Relaxed crystal structures

AgCuF4 (P21/c), relaxed in r2SCAN+U:
{"group": "P2_1/c", "cell": {"a": 5.592, "b": 5.118, "c": 5.846, "beta": 108.72}, "sites": [["Ag", "2a", 0, 0, 0], ["Cu", "2d", 0.5, 0, 0.5], ["F", "4e", 0.1867, 0.1768, 0.4272], ["F", "4e", 0.3489, 0.6852, 0.7029]]}

Na3CuF6 (P21/c), relaxed in r2SCAN+U:
{"group": "P2_1/c", "cell": {"a": 5.4, "b": 5.673, "c": 9.444, "beta": 124.46}, "sites": [["Na", "2a", 0, 0, 0], ["Na", "4e", 0.2252, 0.0639, 0.7454], ["Cu", "2d", 0.5, 0, 0.5], ["F", "4e", 0.1631, 0.1779, 0.4471], ["F", "4e", 0.2613, 0.7234, 0.4289], ["F", "4e", 0.3924, 0.0532, 0.2741]]}

Na2CuF4 (P21/c), relaxed in r2SCAN+U:
{"group": "P2_1/c", "cell": {"a": 3.251, "b": 9.226, "c": 5.587, "beta": 92.1}, "sites": [["Na", "4e", 0.4874, 0.1823, 0.5812], ["Cu", "2a", 0, 0, 0], ["F", "4e", 0.0082, 0.6916, 0.6262], ["F", "4e", 0.4325, 0.0498, 0.2345]]}

K2NaCuF6 (Fm-3m), relaxed in r2SCAN+U:
{"group": "Fm-3m", "cell": {"a": 8.183}, "sites": [["K", "8c", 0.25, 0.25, 0.25], ["Na", "4a", 0, 0, 0], ["Cu", "4b", 0.5, 0.5, 0.5], ["F", "24e", 0.2695, 0, 0]]}

Rb2NaCuF6 (Fm-3m), relaxed in r2SCAN+U:
{"group": "Fm-3m", "cell": {"a": 8.353}, "sites": [["Rb", "8c", 0.25, 0.25, 0.25], ["Na", "4a", 0, 0, 0], ["Cu", "4b", 0.5, 0.5, 0.5], ["F", "24e", 0.2726, 0, 0]]}
